Relaxed structures from a DFT study of an interstitial O2 molecule in amorphous In-Ga-Zn oxide (In:Ga:Zn = 10:1:1)

They can include metastable forms and reference structures, such as a clean host or a free molecule. Learned potentials proposed many of the starting structures, and made any amorphous part.

A periodic cell (Ga6In60O107Zn6, charge -2), relaxed in HSE06:
179
Lattice="13.3122 0 0 0 13.3122 0 0 0 13.3122" pbc="T T T"
In 12.061 8.862 0.219
In 2.227 2.755 0.406
Zn 7.162 5.919 0.437
O 2.976 0.715 0.558
In 9.999 3.636 0.745
O 9.986 8.174 0.672
Zn 4.802 10.859 0.748
O 9.092 5.571 0.779
O 6.391 4.079 0.859
O 5.79 9.187 0.894
O 1.255 11.676 0.913
In 7.444 12.544 0.918
O 3.617 4.194 1.004
In 8.019 8.848 0.993
O 6.212 0.935 1.071
O 11.011 1.726 1.054
In 2.635 6.124 1.118
O 3.367 8.065 1.06
Zn 12.95 1.91 1.246
Ga 7.306 2.492 1.302
In 1.975 9.687 1.424
In 12.476 12.168 1.364
O 11.806 4.678 1.518
O 8.046 10.731 1.622
O 12.439 7.422 1.718
In 10.635 6.528 1.901
O 12.011 10.265 1.87
O 3.537 10.996 2.145
O 7.102 7.234 2.207
O 0.323 0.347 2.318
O 1.203 2.866 2.278
O 8.847 2.879 2.43
In 5.036 7.952 2.438
In 2.32 12.819 2.425
In 5.242 4.32 2.686
O 1.432 5.921 2.825
O 8.209 13.217 2.814
In 9.942 1.127 2.943
O 4.177 6.138 2.935
O 6.343 2.56 3.028
O 11.159 12.725 3.022
In 13.08 4.182 3.186
O 5.913 11.927 3.197
O 1.454 9.087 3.367
In 5.76 0.638 3.499
In 0.091 7.562 3.48
O 3.63 0.688 3.553
O 9.646 6.219 3.656
Ga 7.837 6.412 3.675
In 7.981 11.236 3.661
O 9.345 9.522 3.785
In 11.19 10.523 3.812
O 11.825 2.457 3.905
O 3.804 3.837 4.096
O 6.848 4.926 4.148
Ga 2.736 5.361 4.109
In 2.36 2.366 4.174
O 4.624 8.871 4.218
In 4.386 10.917 4.172
In 12.689 0.366 4.296
O 12.447 5.886 4.409
O 2.343 11.647 4.428
In 7.737 2.94 4.658
O 1.227 4.093 4.758
O 12.337 8.929 4.754
O 1.192 0.91 5.019
O 9.305 1.447 4.979
O 12.717 11.624 4.995
In 0.96 10.163 5.151
O 7.5 7.244 5.28
O 7.068 10.311 5.265
O 6.393 1.302 5.381
In 10.611 5.69 5.434
O 9.733 11.668 5.355
O 2.582 6.329 5.66
In 8.62 8.916 5.734
O 9.377 4.043 5.792
In 2.797 13.163 5.846
In 11.041 2.565 5.918
In 4.02 7.968 5.969
O 4.547 11.764 6.135
O 11.843 0.644 6.232
O 3.283 1.834 6.228
In 0.517 5.46 6.187
O 10.094 10.535 6.212
In 6.716 5.673 6.377
O 2.492 9.34 6.468
In 9.181 0.084 6.575
O 10.149 7.389 6.592
O 6.887 3.598 6.652
O 11.917 4.41 6.677
In 5.228 2.306 6.807
In 11.899 8.637 6.826
O 4.95 6.419 6.945
O 0.224 7.385 6.883
In 12.322 12.046 7.136
O 0.073 10.186 7.205
In 6.439 10.729 7.171
Zn 2.246 2.836 7.596
Zn 3.352 5.424 7.604
O 4.965 9.203 7.57
O 7.528 12.555 7.598
O 9.825 1.826 7.701
O 2.204 12.426 7.739
O 1.208 4.448 7.846
O 8.017 9.409 7.799
In 3.53 10.827 7.776
In 8.652 3.536 7.902
O 4.078 3.692 8.011
O 10.391 12.424 8
O 7.986 5.626 8.095
In 1.404 8.508 8.175
In 9.539 10.608 8.529
In 9.8 6.54 8.603
O 5.43 1.392 8.682
O 11.173 9.373 8.65
In 12.448 4.499 8.84
O 2.772 6.856 8.808
Ga 6.412 13.214 8.935
O 11.829 6.566 8.959
O 5.343 11.658 9.002
O 10.24 4.419 9.138
O 12.776 12.819 9.094
In 11.103 0.985 9.245
O 2.282 1.892 9.304
O 12.592 2.478 9.432
In 4.468 8.08 9.397
O 2.889 9.68 9.391
In 1.514 13.213 9.517
O 7.787 3.269 9.81
O 6.316 7.211 9.751
In 4.232 2.679 9.958
In 6.877 5.239 9.989
O 0.641 8.131 10.16
O 9.496 7.726 10.293
In 11.804 8.187 10.338
O 8.43 10.606 10.34
O 7.368 0.105 10.504
O 5.002 4.619 10.539
In 7.581 8.681 10.521
O 0.36 4.78 10.623
O 10.445 12.714 10.633
In 1.762 6.34 10.738
Ga 9.631 3.819 10.818
O 9.999 1.971 10.85
In 0.902 2.668 10.854
O 1.07 11.376 10.916
O 5.578 9.366 10.995
In 4.808 11.276 11.039
In 12.295 11.742 11.048
Ga 8.688 12.247 11.064
O 3.706 13.041 11.198
Zn 7.501 1.971 11.278
O 3.271 7.72 11.305
O 0.931 0.649 11.388
O 8.44 5.215 11.381
In 1.851 9.455 11.375
O 11.725 9.835 11.649
O 5.553 2.252 11.748
O 2.943 3.145 11.748
O 10.848 4.252 12.207
O 11.726 6.976 12.185
In 9.597 6.74 12.256
In 10.381 0.833 12.55
O 7.701 7.843 12.5
O 3.382 10.529 12.502
In 2.018 12.541 12.47
In 4.853 4.232 12.566
In 4.831 8.152 12.612
In 12.745 5.059 12.694
In 4.832 0.647 12.797
O 1.401 5.851 12.816
O 8.899 12.692 12.819
O 12.031 12.854 12.828
O 5.794 12.027 12.871
O 0.258 2.991 12.972
O 8.452 2.318 13.077
O 5.314 6.24 13.158
O 0.832 9.033 13.161
